Relaxed structures: amorphous SiO2/HfO2 with an oxide layer of 75% Ba and 25% Te

Each slab has the added oxide between SiO2 below and HfO2 above. Learned potentials melted, quenched and relaxed it. DFT then relaxed only its middle, for up to 12 steps.

A slab (Ba6Hf24O106Si24Te2), relaxed in r2SCAN:
162
Lattice="10.5 0 0 0 10.5 0 0 0 30" pbc="T T F"
O 7.549 8.555 5.298
O 10.416 8.448 5.435
O 9.002 6.321 5.479
O 5.518 10.246 5.643
O 6.22 2.295 5.83
Si 8.935 7.883 5.839
O 3.552 1.296 5.94
O 8.865 1.651 6.023
O 2.024 6.709 6.092
O 2.268 9.375 6.051
O 0.997 1.225 6.168
O 0.493 4.634 6.238
Si 5.123 1.172 6.32
O 8.237 4.099 6.289
Si 1.264 8.144 6.339
Si 6.49 9.203 6.377
Si 7.66 2.62 6.542
Si 9.44 5.14 6.508
Si 2.34 0.419 6.574
Si 10.136 1.412 6.993
Si 1.809 5.321 6.958
O 5.609 8.139 7.233
O 3.163 4.462 7.261
O 8.773 8.165 7.448
O 7.305 10.165 7.425
O 9.89 0.076 7.871
O 0.75 8.021 7.888
O 5.156 1.197 7.958
O 10.246 2.674 8.022
O 9.471 5.821 7.985
O 7.465 2.416 8.146
Si 8.641 9.618 8.15
O 2.434 0.303 8.184
O 1.423 5.681 8.511
O 5.323 3.706 8.658
Si 4.047 4.688 8.653
O 4.529 6.225 8.664
Si 0.167 6.698 8.684
Si 5.025 7.752 8.709
Si 6.013 2.256 8.855
O 3.753 8.69 9.125
Si 10.124 2.949 9.638
Si 3.176 10.284 9.603
O 8.406 9.482 9.723
O 3.444 1.561 9.907
O 6.264 7.894 9.855
O 3.324 4.23 10.062
O 10.307 7.278 10.107
O 1.12 2.761 10.18
O 9.684 4.44 10.161
O 6.153 1.74 10.399
O 9.173 1.96 10.523
Si 2.66 2.779 10.508
O 1.821 9.988 10.539
Si 7.365 8.74 10.702
O 4.437 10.123 10.73
Si 5.563 0.514 11.355
Si 9.991 7.505 11.646
Si 9.299 4.705 11.745
O 6.737 9.899 11.682
O 8.39 7.954 11.751
O 7.775 4.925 12.022
Si 1.202 10.113 12.004
Si 9.395 1.872 12.17
O 2.835 2.711 12.151
Ba 5.571 4.038 12.167
O 0.022 0.682 12.287
O 10.166 6.03 12.334
O 0.429 8.654 12.317
O 9.969 3.411 12.545
O 4.955 1.226 12.703
O 2.423 0.142 13.004
O 8.162 1.528 13.099
Si 3.369 1.49 13.169
O 4.122 5.286 13.78
Ba 8.407 9.651 14.043
Ba 1.568 4.439 14.178
Te 4.076 7.131 14.458
O 3.364 2.161 14.597
O 2.265 6.983 14.784
O 0.307 2.029 14.989
O 0.15 9.619 15.23
Te 1.188 0.569 15.748
O 6.87 8.213 15.731
O 3.986 8.966 15.813
O 4.797 6.359 16.079
Ba 8.722 2.519 16.514
Ba 4.272 3.706 16.485
Hf 5.596 9.546 16.718
O 6.568 0.824 16.824
O 1.978 4.831 16.908
O 7.103 4.657 17.087
Hf 6.537 6.631 17.067
Ba 1.779 7.826 17.257
O 0.235 0.734 17.391
O 6.242 8.306 18.156
O 4.762 10.299 18.527
O 10.431 3.043 18.625
O 5.259 5.871 18.613
O 2.564 2.638 18.678
Hf 1.396 4.461 18.714
O 5.26 2.935 18.764
O 0.327 6.192 18.761
Hf 6.345 1.103 18.93
O 7.83 6.492 18.913
O 2.113 9.899 18.892
O 7.797 2.571 19.058
Hf 1.266 1.142 19.154
Hf 6.714 4.437 19.171
O 7.683 10.308 19.506
Hf 7.39 8.439 19.855
O 3.115 7.866 20.027
O 2.953 4.76 20.054
Hf 9.46 6.138 20.197
Hf 3.687 9.834 20.185
Hf 3.918 2.82 20.319
Hf 4.244 6.32 20.316
Hf 9.375 2.891 20.358
O 9.214 8.037 20.539
O 8.165 4.57 20.555
O 2.783 1.111 20.659
O 5.352 1.141 20.736
O 0.019 1.237 20.706
O 0.212 4.459 20.782
O 5.42 4.491 20.829
O 5.665 7.987 20.81
O 4.199 2.797 22.444
O 9.451 2.8 22.434
O 4.2 6.294 22.443
O 9.451 6.293 22.433
O 4.204 9.794 22.442
O 9.454 9.792 22.433
O 1.478 2.789 22.636
O 6.725 2.793 22.639
O 1.479 6.288 22.638
O 6.728 6.292 22.639
O 1.481 9.789 22.633
O 6.728 9.791 22.634
Hf 0.369 1.038 22.918
Hf 5.616 1.041 22.927
Hf 0.365 4.539 22.921
Hf 5.613 4.543 22.929
Hf 0.368 8.038 22.918
Hf 5.617 8.042 22.927
Hf 2.949 2.788 24.028
Hf 8.203 2.792 24.021
Hf 2.95 6.288 24.028
Hf 8.204 6.29 24.022
Hf 2.951 9.788 24.025
Hf 8.205 9.79 24.019
O 1.804 1.037 24.449
O 4.247 1.042 24.399
O 7.059 1.041 24.449
O 9.498 1.044 24.388
O 4.244 4.543 24.402
O 9.497 4.544 24.395
O 1.804 8.04 24.449
O 4.246 8.041 24.399
O 7.058 8.043 24.45
O 9.499 8.04 24.39
O 1.803 4.536 24.451
O 7.057 4.542 24.452

A slab (Ba6Hf24O106Si24Te2), relaxed in r2SCAN:
162
Lattice="10.5 0 0 0 10.5 0 0 0 30" pbc="T T F"
O 5.884 4.93 5.335
O 6.747 2.186 5.422
O 7.482 9.965 5.488
O 4.007 6.961 5.62
O 6.456 7.503 5.633
O 4.28 2.982 5.785
O 2.08 8.963 5.828
O 2.395 1.121 5.904
Si 5.82 3.424 5.991
O 1.711 3.65 5.988
O 1.597 6.34 5.957
Si 5.43 6.338 6.063
Si 7.099 0.85 6.288
Si 2.645 7.499 6.31
O 8.898 7.745 6.346
Si 7.484 8.54 6.3
Si 2.865 2.581 6.425
O 9.919 5.189 6.407
Si 1.023 4.974 6.599
Si 1.762 10.338 6.659
O 0.201 0.15 6.988
O 5.765 0.5 7.188
Si 9.241 6.435 7.237
O 8.332 1.097 7.308
O 6.34 3.605 7.532
O 5.428 6.012 7.678
O 7.07 8.876 7.848
O 7.943 5.783 7.928
O 2.886 7.628 7.914
O 3.097 2.569 8.024
Si 9.657 0.679 8.118
O 2.472 10.2 8.102
O 1.308 4.886 8.201
Si 6.574 5.019 8.315
O 10.321 6.966 8.358
Si 6.027 9.979 8.438
Si 3.154 8.936 8.836
O 10.076 2.051 8.913
O 4.735 9.194 8.966
Si 0.36 5.695 9.274
O 9.375 10.06 9.254
O 6.621 0.353 9.621
Si 3.089 2.566 9.638
O 9.537 4.902 9.764
O 6.944 4.853 9.896
O 3.676 1.134 10.213
O 1.627 2.793 10.293
O 2.543 8.763 10.3
Si 0.152 2.164 10.444
O 4.007 3.678 10.426
O 1.303 6.131 10.497
Si 8.377 4.095 10.698
O 7.308 2.712 10.866
Si 9.566 10.067 10.896
Si 6.992 1.14 10.957
O 0.272 0.679 11.127
O 9.647 3.06 11.311
Ba 7.176 7.485 11.328
O 8.235 0.337 11.584
O 4.612 7.633 11.649
O 9.645 8.658 11.557
Si 3.29 8.467 11.709
Si 4.063 0.919 11.775
O 5.699 0.972 11.97
Si 3.923 3.836 12.07
O 8.271 5.01 12.107
Si 1.625 6.066 12.064
O 2.752 4.932 12.41
O 3.465 10.023 12.384
O 3.536 2.252 12.602
O 2.202 7.53 12.585
O 5.199 4.3 12.894
O 0.356 5.604 12.911
Si 9.31 5.43 13.363
Ba 7.146 2.934 13.748
O 6.271 8.301 13.651
O 8.801 6.886 13.793
Te 0.274 9.809 14.236
Ba 4.367 6.415 14.332
O 9.206 4.264 14.458
O 8.952 9.746 14.648
Hf 7.599 8.05 14.887
O 0.722 0.675 15.506
Ba 3.735 1.328 15.511
O 0.906 8.545 15.486
O 6.73 6.378 15.646
O 3.112 4.025 15.775
O 6.401 1.482 15.936
Ba 0.411 3.514 16.192
O 6.969 9.318 16.453
Te 7.757 0.471 16.759
Hf 0.999 9.521 17.325
O 4.426 6.198 17.364
O 2.879 10.217 17.392
Hf 6.439 5.885 17.499
Hf 3.592 4.359 17.642
O 3.544 2.298 17.812
O 9.431 9.37 17.754
O 8.251 4.968 17.876
O 1.643 4.461 18.231
O 5.681 4.117 18.349
O 1.401 8.064 18.607
O 7.235 0.293 18.657
O 0.929 0.718 18.66
O 6.768 7.435 18.657
Hf 3.086 0.924 19.073
Hf 8.115 8.813 19.198
O 4.473 10.091 19.645
Hf 8.652 5.129 19.722
O 9.306 7.021 19.758
O 10.068 3.813 19.932
Ba 4.327 7.585 19.894
O 3.635 4.626 19.969
Hf 1.538 4.172 20.167
O 4.522 2.035 20.253
Hf 5.459 3.834 20.349
Hf 6.022 0.642 20.377
Hf 0.551 7.813 20.352
Hf 0.298 0.553 20.508
O 9.645 9.465 20.468
O 1.774 2.167 20.747
O 6.922 5.391 20.706
O 6.997 2.416 20.859
O 1.549 6.09 20.861
O 7 9.407 20.861
O 1.681 9.599 20.853
O 0.475 0.655 22.522
O 5.726 0.652 22.524
O 0.471 4.142 22.533
O 5.722 4.142 22.526
O 0.473 7.641 22.522
O 5.724 7.642 22.52
O 3 0.645 22.713
O 8.25 0.649 22.721
O 2.996 4.141 22.727
O 8.247 4.146 22.73
O 2.996 7.639 22.711
O 8.247 7.647 22.718
Hf 1.88 2.392 23.012
Hf 7.132 2.396 23.014
Hf 1.879 5.889 23.012
Hf 7.132 5.895 23.009
Hf 1.884 9.393 23
Hf 7.134 9.397 23.008
Hf 4.466 0.642 24.104
Hf 9.719 0.646 24.107
Hf 4.467 4.14 24.109
Hf 9.715 4.144 24.116
Hf 4.464 7.64 24.099
Hf 9.716 7.645 24.105
O 0.508 2.392 24.486
O 3.316 2.388 24.538
O 5.756 2.394 24.484
O 8.568 2.395 24.543
O 0.506 5.897 24.483
O 3.317 5.895 24.535
O 5.755 5.894 24.476
O 8.566 5.9 24.537
O 0.507 9.397 24.467
O 3.317 9.39 24.525
O 5.755 9.393 24.471
O 8.568 9.396 24.536

A slab (Ba6Hf24O106Si24Te2), relaxed in r2SCAN:
162
Lattice="10.5 0 0 0 10.5 0 0 0 30" pbc="T T F"
O 0.84 8.941 5.323
O 9.098 7.178 5.566
O 5.346 7.885 5.642
O 3.725 9.862 5.587
O 8.989 4.465 5.828
O 6.382 10.398 5.777
O 1.665 0.791 5.89
O 8.192 1.866 5.983
O 4.191 5.452 6.019
O 6.791 5.821 6.043
Si 2.143 9.735 6.028
O 2.261 3.598 6.055
Si 9.937 8.491 6.102
Si 5.168 9.394 6.21
O 8.937 9.77 6.192
Si 8.383 5.905 6.312
Si 5.375 6.476 6.441
Si 7.77 0.373 6.491
Si 1.586 2.216 6.652
Si 9.028 3.075 6.68
Si 2.922 4.879 6.846
O 0.037 2.566 6.858
O 1.899 6.135 7.085
O 2.336 8.826 7.389
O 10.449 7.977 7.557
O 5.347 9.317 7.839
O 8.534 5.994 7.938
Si 1.474 7.513 7.865
O 2.355 1.893 8.039
O 5.153 6.781 8.038
O 7.542 0.557 8.087
O 8.458 3.424 8.178
O 3.437 4.273 8.277
Si 8.52 4.809 9.048
Si 5.214 8.133 8.953
Si 2.932 2.97 9.092
O 1.673 7.29 9.441
Si 7.705 0.846 9.651
O 3.839 8.547 9.704
O 1.323 9.874 9.746
O 4.185 2.181 9.849
O 9.949 4.943 9.838
O 9.182 0.253 9.883
Si 2.277 8.627 10.143
O 6.211 0.363 10.235
O 7.373 5.078 10.172
O 6.282 8.009 10.17
O 1.891 3.303 10.278
O 7.744 2.314 10.405
Si 0.027 10.337 10.703
Si 4.957 1.196 10.902
Si 10.442 5.092 11.403
O 0.665 1.134 11.454
O 10.111 9.139 11.618
O 4 0.158 11.701
Si 1.271 2.596 11.708
Si 7.637 5.338 11.768
Si 6.273 8.046 11.811
O 2.373 8.559 11.761
O 1.216 5.895 11.893
O 5.646 2.175 12.025
Si 7.278 2.389 11.965
O 10.476 3.565 11.992
O 9.13 5.847 12.111
Ba 3.528 4.941 12.196
O 6.607 6.488 12.274
O 7.241 9.147 12.442
O 7.408 3.916 12.525
O 4.799 8.221 12.464
Si 3.587 9.323 12.562
O 8.098 1.247 12.769
O 2.43 2.733 12.78
Ba 0.294 8.044 13.47
Si 7.653 10.314 13.569
O 3.045 9.515 14.032
O 6.451 0.336 14.485
O 8.86 9.72 14.459
O 3.924 5.173 14.749
Ba 4.01 1.219 15.276
Te 10.408 4.812 15.447
Te 5.655 4.923 15.392
O 8.577 4.981 15.379
Ba 8.04 1.903 16.088
Ba 3.268 7.837 16.146
Ba 7.893 7.888 16.162
O 5.534 3.313 16.395
O 0.218 6.45 16.403
O 0.001 3.218 16.455
O 5.608 6.424 16.547
O 4.832 9.787 16.596
O 9.4 1.182 18.215
O 4.161 1.414 18.246
O 9.439 8.366 18.228
O 6.691 1.296 18.265
O 1.483 8.343 18.313
O 1.397 1.233 18.381
O 1.446 4.789 18.41
O 4.201 4.801 18.381
O 9.472 4.81 18.368
O 4.198 8.089 18.437
O 6.716 8.265 18.366
O 6.728 4.763 18.466
Hf 5.286 10.038 18.469
Hf 0.159 3.05 18.636
Hf 0.154 6.515 18.639
Hf 5.361 3.072 18.686
Hf 5.402 6.451 18.802
Hf 0.15 10.044 18.792
Hf 7.988 1.246 19.864
Hf 2.808 1.309 19.856
Hf 2.799 4.772 19.91
Hf 8.102 4.775 19.9
Hf 2.799 8.244 19.921
Hf 8.035 8.325 19.903
O 9.176 2.971 20.04
O 3.869 10.044 19.972
O 9.184 6.594 20.066
O 3.933 3.033 20.164
O 9.205 10.041 20.183
O 1.397 3.018 20.317
O 6.647 2.966 20.325
O 3.934 6.479 20.265
O 1.388 6.568 20.308
O 6.662 10.047 20.3
O 6.688 6.549 20.374
O 1.388 10.004 20.373
O 2.547 1.272 22.025
O 7.796 1.283 22.017
O 2.549 4.778 22.023
O 7.799 4.769 22.016
O 2.546 8.274 22.024
O 7.794 8.271 22.016
O 0.022 1.277 22.211
O 5.27 1.276 22.211
O 0.025 4.777 22.216
O 5.272 4.775 22.209
O 0.019 8.276 22.21
O 5.268 8.276 22.212
Hf 1.142 3.026 22.507
Hf 6.393 3.026 22.502
Hf 1.141 6.527 22.509
Hf 6.388 6.526 22.499
Hf 1.139 10.026 22.507
Hf 6.385 10.026 22.499
Hf 3.807 1.274 23.607
Hf 9.054 1.275 23.6
Hf 3.809 4.774 23.605
Hf 9.054 4.773 23.602
Hf 3.804 8.274 23.608
Hf 9.052 8.274 23.6
O 2.518 3.027 23.977
O 4.96 3.025 24.029
O 7.765 3.028 23.977
O 10.207 3.024 24.031
O 2.515 6.527 23.98
O 4.958 6.524 24.028
O 7.763 6.523 23.968
O 10.204 6.527 24.032
O 2.513 10.024 23.979
O 4.955 10.026 24.031
O 7.762 10.027 23.965
O 10.202 10.025 24.029

A slab (Ba6Hf24O106Si24Te2), relaxed in r2SCAN:
162
Lattice="10.5 0 0 0 10.5 0 0 0 30" pbc="T T F"
O 9.739 0.756 5.313
O 1.187 9.284 5.443
O 9.006 8.667 5.641
O 8.738 3.546 5.74
O 8.251 6.157 5.725
Si 10.173 9.781 5.899
O 3.973 8.956 6.042
O 2.245 6.961 6.1
O 6.047 0.08 6.158
Si 9.345 2.083 6.224
O 5.645 2.652 6.25
O 3.972 4.904 6.249
O 6.487 8.022 6.311
Si 2.411 8.58 6.315
Si 8.047 7.609 6.438
Si 8.325 4.835 6.662
Si 5.438 9.182 6.718
O 3.032 2.526 6.768
O 0.265 2.458 6.89
Si 4.377 3.445 6.881
Si 6.451 1.424 6.962
Si 2.793 5.747 7.028
O 8.058 1.578 7.084
Si 1.647 2.975 7.522
O 1.712 4.614 7.5
O 6.914 4.845 7.509
O 10.213 9.863 7.52
O 9.506 5.06 7.774
O 2.159 9.079 7.851
O 8.411 7.379 8.047
O 3.34 6.514 8.341
O 4.755 3.789 8.442
O 0.404 7.352 8.444
O 5.422 9.258 8.361
O 5.941 1.275 8.495
Si 0.667 8.96 8.464
Si 9.608 6.411 8.673
Si 6.05 4.673 8.89
O 1.731 2.239 8.952
Si 5.179 0.088 9.29
O 3.689 0.587 9.601
O 5.47 5.956 9.659
O 7.132 3.981 9.892
Si 3.904 6.663 9.876
O 0.228 9.433 9.915
Si 2.531 1.571 10.196
O 9.347 6.243 10.233
O 4.391 8.08 10.449
Ba 7.09 7.806 10.58
O 6.028 10.389 10.685
O 2.872 5.98 10.858
O 1.597 0.646 11.15
O 3.086 2.651 11.278
Si 7.238 3.479 11.414
Si 0.542 9.93 11.418
O 6.033 2.408 11.563
O 8.569 2.594 11.785
O 9.665 0.134 11.972
Si 5.943 0.869 12
Ba 0.83 5.986 12.096
O 1.071 8.743 12.313
O 7.128 4.758 12.407
Si 8.782 1.252 12.735
O 4.598 0.583 12.812
O 7.263 0.525 12.916
Ba 3.623 8.44 12.852
O 6.34 7.289 13.125
Te 3.053 2.054 13.21
O 4.503 3.32 13.455
Si 6.807 5.836 13.613
O 3.388 6.042 13.67
O 2.069 3.622 14.064
O 9.201 1.622 14.209
O 8.285 6.172 14.321
Te 3.792 4.635 14.719
O 5.901 5.088 14.751
O 3.752 1.68 15.214
O 1.99 7.879 15.22
Ba 7.568 8.826 15.321
Ba 6.91 2.522 15.597
O 0.066 6.163 15.636
Si 9.02 5.638 15.688
O 9.895 8.743 15.699
O 4.143 9.482 15.784
O 8.893 4.073 15.877
Ba 0.279 2.372 15.998
Si 0.553 7.715 16.005
Si 3.819 0.51 16.275
Hf 3.132 8.071 16.847
O 8.282 6.435 16.933
O 2.376 0.469 17.092
O 8.5 1.106 17.185
O 4.374 6.586 17.177
O 5.085 0.817 17.269
O 1.212 7.822 17.541
O 3.775 3.904 18.512
O 6.893 4.179 18.587
O 10.103 4.545 18.626
Hf 5.044 5.431 18.652
Hf 8.434 5.619 18.733
O 3.474 9.158 18.714
O 6.997 9.437 18.709
Hf 8.528 0.445 18.939
Hf 1.88 0.32 19.034
O 10.453 10.081 18.957
Hf 5.213 0.051 19.098
O 1.338 2.18 19.416
O 6.638 6.58 19.411
O 6.593 1.321 19.714
O 3.678 1.173 19.841
O 9.001 7.26 19.808
O 8.969 2.083 20.028
O 4.12 6.386 20.056
Hf 3.293 3.153 20.22
Hf 10.454 3.489 20.21
Hf 7.068 3.147 20.336
Hf 7.125 8.241 20.337
Hf 0.008 8.466 20.307
O 1.467 7.189 20.398
Hf 3.228 8.009 20.451
O 5.205 3.964 20.767
O 8.599 4.502 20.808
O 5.25 9.232 20.761
O 1.764 9.72 20.811
O 1.73 4.272 20.879
O 8.663 9.58 20.851
O 3.452 3.118 22.476
O 6.94 3.115 22.479
O 10.427 3.117 22.474
O 3.461 8.37 22.469
O 6.951 8.367 22.474
O 10.442 8.368 22.472
O 3.447 0.397 22.663
O 6.945 0.397 22.672
O 10.442 0.396 22.665
O 3.449 5.644 22.673
O 6.945 5.646 22.678
O 10.444 5.643 22.672
Hf 1.696 9.786 22.949
Hf 1.694 4.537 22.956
Hf 5.197 4.531 22.965
Hf 8.691 4.531 22.962
Hf 5.198 9.782 22.953
Hf 8.693 9.781 22.955
Hf 3.444 1.867 24.058
Hf 6.941 1.868 24.064
Hf 10.439 1.869 24.057
Hf 3.452 7.122 24.057
Hf 6.95 7.122 24.064
Hf 10.448 7.12 24.058
O 1.686 3.167 24.424
O 5.191 3.165 24.442
O 8.685 3.165 24.44
O 1.702 8.42 24.421
O 5.202 8.419 24.432
O 8.698 8.418 24.435
O 1.692 0.728 24.475
O 5.189 0.722 24.48
O 8.694 0.722 24.482
O 1.698 5.981 24.481
O 5.197 5.977 24.489
O 8.7 5.975 24.486

A slab (Ba6Hf24O106Si24Te2), relaxed in r2SCAN:
162
Lattice="10.5 0 0 0 10.5 0 0 0 30" pbc="T T F"
O 0.157 7.94 5.436
O 8.508 2.124 5.468
O 2.84 7.321 5.519
O 8 7.351 5.479
O 0.565 1.267 5.623
O 2.162 9.77 5.633
O 5.884 2.443 5.708
O 5.411 6.386 5.683
O 3.276 1.653 5.839
O 7.429 4.682 5.837
O 9.048 9.944 5.834
Si 1.643 8.293 6.016
Si 9.534 1 6.101
Si 7.337 3.072 6.142
Si 9.2 8.319 6.085
Si 1.981 0.748 6.248
Si 6.974 6.236 6.155
Si 3.934 6.487 6.378
O 3.195 5.057 6.603
Si 4.66 1.943 6.658
O 4.979 0.571 7.473
O 1.437 8.235 7.612
O 9.583 1.3 7.705
O 7.467 2.858 7.75
O 4.41 3.12 7.747
O 9.196 7.953 7.688
O 7.012 6.582 7.756
O 4.149 7.168 7.819
O 1.915 0.639 7.894
Si 3.121 4.091 7.891
O 1.792 3.168 8.023
O 7.395 0.229 8.32
Si 8.22 1.629 8.508
Si 5.835 0.018 8.726
Si 8.152 7.243 8.716
Si 1.863 1.843 8.985
O 5.526 8.98 9.032
O 2.896 5.001 9.226
Si 1.586 8.291 9.167
O 8.859 5.87 9.272
Si 4.457 7.795 9.262
O 1.065 6.846 9.614
O 0.57 9.355 9.698
O 3.08 8.515 9.768
O 5.623 0.971 10.014
O 0.67 1.345 10.025
O 8.532 2.098 9.996
O 7.856 8.156 10.011
O 3.009 2.27 10.107
Si 1.772 5.571 10.24
O 4.91 6.701 10.357
O 0.429 4.742 10.678
Si 9.434 5.468 10.704
Si 0.43 10.448 10.871
O 4.487 4.195 11.326
Si 8.705 8.307 11.398
O 9.409 9.789 11.415
Si 8.486 2.682 11.519
O 8.515 4.356 11.454
Si 5.829 1.158 11.603
Si 3.497 2.874 11.582
Si 4.293 5.794 11.615
O 2.612 6.01 11.557
O 9.548 6.886 11.554
O 7.02 2.147 12.028
O 5.974 10.121 12.145
O 1.362 10.256 12.132
O 4.481 1.737 12.247
O 9.635 2.231 12.498
O 2.473 3.222 12.732
O 7.762 8.202 12.731
O 4.717 6.413 13.002
Ba 2.579 8.326 13.33
Ba 0.454 4.332 13.576
Te 6.377 9.103 13.703
Ba 9.979 0.143 14.021
O 0.344 7.669 14.445
O 7.412 10.229 14.624
Te 6.713 5.847 14.921
Ba 4.138 3.223 15.283
O 6.946 4.044 15.371
O 3.239 9.146 15.688
O 9.746 4.105 15.783
O 1.248 0.437 15.946
O 9.312 1.479 16.034
O 2.111 4.559 16.029
O 5.219 6.022 15.973
O 7.993 6.756 16.027
Hf 9.89 7.465 16.073
Si 2.615 10.329 16.589
Hf 8.195 2.944 16.701
O 6.425 1.874 16.753
O 3.638 1.084 16.875
O 9.633 9.174 16.991
Hf 0.598 4.37 17.225
Ba 3.291 7.058 17.278
O 0.423 6.451 17.394
Hf 10.309 0.575 17.494
O 0.874 2.333 18.003
O 1.932 9.649 17.985
Hf 5.252 1.295 18.121
O 8.876 4.196 18.19
O 4.926 9.7 18.314
O 8.613 1.597 18.414
O 4.854 3.219 18.649
O 1.425 4.541 19.163
Ba 8.757 7.812 19.261
O 10.199 0.016 19.694
O 6.503 0.563 19.89
Hf 1.549 2.615 19.88
O 6.703 5.436 19.893
O 3.459 5.989 19.87
O 2.585 0.929 19.986
Hf 1.694 9.687 19.996
Hf 8.401 4.465 20.091
Hf 4.825 4.571 20.097
Hf 5.268 9.441 20.201
Hf 8.445 1.184 20.28
O 0.634 7.933 20.356
O 9.939 5.714 20.453
Hf 1.393 6.016 20.521
O 10.129 2.752 20.674
O 7.254 2.887 20.687
O 6.744 8.31 20.671
O 3.367 8.671 20.657
O 3.278 3.347 20.782
O 1.594 4.465 22.308
O 5.091 4.472 22.305
O 8.592 4.466 22.303
O 1.595 9.713 22.306
O 5.092 9.721 22.303
O 8.589 9.717 22.304
O 1.592 1.936 22.499
O 5.091 1.944 22.497
O 8.593 1.939 22.499
O 1.592 7.186 22.501
O 5.092 7.194 22.504
O 8.592 7.189 22.494
Hf 3.341 3.056 22.788
Hf 6.842 3.057 22.786
Hf 10.343 3.053 22.789
Hf 3.34 8.305 22.791
Hf 6.843 8.307 22.787
Hf 10.342 8.302 22.786
Hf 1.591 0.467 23.891
Hf 5.091 0.47 23.887
Hf 8.59 0.468 23.889
Hf 1.591 5.716 23.892
Hf 5.091 5.72 23.892
Hf 8.591 5.719 23.886
O 3.341 1.616 24.315
O 6.84 1.618 24.312
O 10.341 1.614 24.318
O 3.343 4.424 24.263
O 6.842 4.425 24.26
O 10.342 4.423 24.26
O 3.339 6.866 24.319
O 6.845 6.867 24.314
O 10.339 6.865 24.315
O 3.343 9.674 24.264
O 6.842 9.675 24.262
O 10.34 9.673 24.257

A slab (Ba6Hf24O106Si24Te2), relaxed in r2SCAN:
162
Lattice="10.5 0 0 0 10.5 0 0 0 30" pbc="T T F"
O 2.934 7.616 5.123
O 2.021 5.082 5.277
O 2.283 10.496 5.492
O 10.009 3.853 5.642
O 4.697 5.555 5.682
Si 3.159 6.142 5.807
O 1.854 2.555 5.897
O 7.084 4.106 5.898
Si 2.674 8.983 6.005
Si 1.091 3.98 6.075
O 6.705 0.15 6.256
Si 2.622 1.268 6.475
O 4.266 1.364 6.463
Si 8.585 3.684 6.489
O 9.384 10.019 6.452
Si 6.032 5.204 6.572
O 4.204 9.258 6.583
O 8.49 2.088 6.832
O 6.965 6.523 6.825
O 1.292 8.655 6.837
Si 5.177 0.056 6.862
Si 8.154 0.487 6.983
O 9.471 7.399 7.055
Si 10.236 8.835 7.248
O 2.877 6.383 7.395
O 1.141 4.42 7.642
O 8.774 4.814 7.669
Si 8.352 6.4 7.688
O 2.164 1.002 8.035
O 5.543 4.683 8.045
O 5.476 10.496 8.425
Si 2.068 5.465 8.458
O 8.065 0.122 8.561
O 10.206 9.215 8.829
O 8.261 6.892 9.219
O 3.274 4.695 9.262
O 10.08 1.248 9.408
Si 1.289 1.388 9.44
Si 4.874 4.627 9.537
Si 9.296 10.323 9.54
O 1.143 6.218 9.555
O 5.718 8.218 9.73
Si 5.341 9.779 9.848
O 1.429 2.825 10.035
Ba 9.665 3.904 10.247
O 1.448 0.117 10.415
O 5.521 3.384 10.378
O 3.836 9.849 10.386
O 5.291 5.862 10.467
Si 8.561 7.74 10.596
O 8.741 9.357 10.719
O 6.363 10.424 10.886
Si 1.017 6.801 11.116
Si 5.734 7.276 11.074
O 9.886 7.041 11.213
Si 2.471 9.698 11.197
O 1.907 8.163 11.256
O 7.325 7.333 11.55
Si 6.393 3.46 11.815
O 7.617 4.49 11.797
O 7.141 2.02 12.055
O 1.345 5.794 12.291
O 4.875 7.703 12.322
Si 6.574 0.535 12.358
O 2.616 10.226 12.711
O 9.977 0.517 12.831
O 5.106 0.638 12.986
O 5.263 3.634 12.992
O 7.488 10.22 13.398
Si 3.709 0.38 13.738
Ba 8.604 6.285 13.719
Ba 3.13 7.12 13.784
Si 9.111 10.113 13.826
Ba 0.333 2.406 14.007
O 3.299 1.979 14.086
O 9.46 8.578 14.082
Si 4.559 3.093 14.368
O 3.833 9.861 14.943
O 3.921 4.458 15.04
O 9.178 4.291 15.201
O 9.19 0.469 15.281
O 5.579 2.422 15.409
Ba 5.732 0.127 16.486
Te 2.261 4.3 16.489
O 0.223 2.468 16.772
Hf 9.493 4.142 17.069
Hf 9.617 0.825 17.164
O 0.661 5.285 17.181
Te 1.559 8.292 17.236
O 3.244 5.761 17.307
Ba 5.834 4.033 17.401
O 3.184 9.159 17.519
O 0.464 9.747 17.474
O 3.235 3.072 17.551
O 8.242 2.413 17.727
O 8.015 5.475 17.83
O 8.082 10.035 17.849
O 4.312 1.005 18.709
O 1.727 7.669 19.058
O 9.794 0.879 19.341
O 1.818 4.166 19.368
Hf 3.149 5.918 19.367
O 9.69 7.622 19.408
O 9.493 4.155 19.523
O 4.373 7.522 19.521
Hf 3.507 9.772 19.467
Hf 3.209 2.45 19.579
Hf 8.589 9.459 19.614
Hf 8.434 6.07 19.674
O 2.051 0.648 19.771
Hf 8.273 2.393 19.773
O 7.237 7.901 19.809
O 6.597 3.312 19.925
O 4.362 4.48 19.973
O 5.24 9.913 20.505
O 7.607 0.527 20.786
Hf 0.592 4.248 20.912
Hf 0.712 7.668 20.947
Hf 5.638 7.968 21.023
O 10.305 9.438 20.967
Hf 0.453 0.841 21.081
O 2.069 5.987 21.113
O 4.396 2.195 21.332
O 1.795 2.546 21.283
O 7.308 5.461 21.288
O 2.731 8.981 21.275
O 9.671 2.513 21.438
O 9.942 5.989 21.373
Hf 5.633 4.282 21.651
Hf 5.756 0.779 22.067
O 4.783 6.421 22.134
O 6.682 2.752 22.506
O 7.249 7.798 22.509
O 1.692 0.467 22.794
O 5.219 9.158 22.796
O 9.703 0.442 22.918
O 1.327 4.323 22.92
O 1.546 7.582 22.934
Hf 2.903 2.33 23.056
Hf 8.509 2.188 23.209
O 3.951 4.149 23.209
Hf 2.846 5.943 23.234
Hf 8.542 6.01 23.174
O 9.588 7.801 23.172
Hf 3.134 9.367 23.243
O 9.198 4.106 23.413
O 4.13 0.791 23.481
O 7.202 0.604 23.577
Hf 8.205 9.31 23.579
O 6.633 5.523 23.954
Hf 5.76 7.387 24.033
O 3.764 7.534 24.294
Hf 0.51 0.54 24.507
Hf 0.334 4.155 24.614
Hf 0.449 7.693 24.633
O 1.722 2.372 24.719
O 9.718 2.19 24.901
O 1.715 5.798 24.942
O 1.803 9.418 24.873
O 9.739 5.981 24.954
O 7.035 8.514 24.984
O 9.776 9.451 25.058
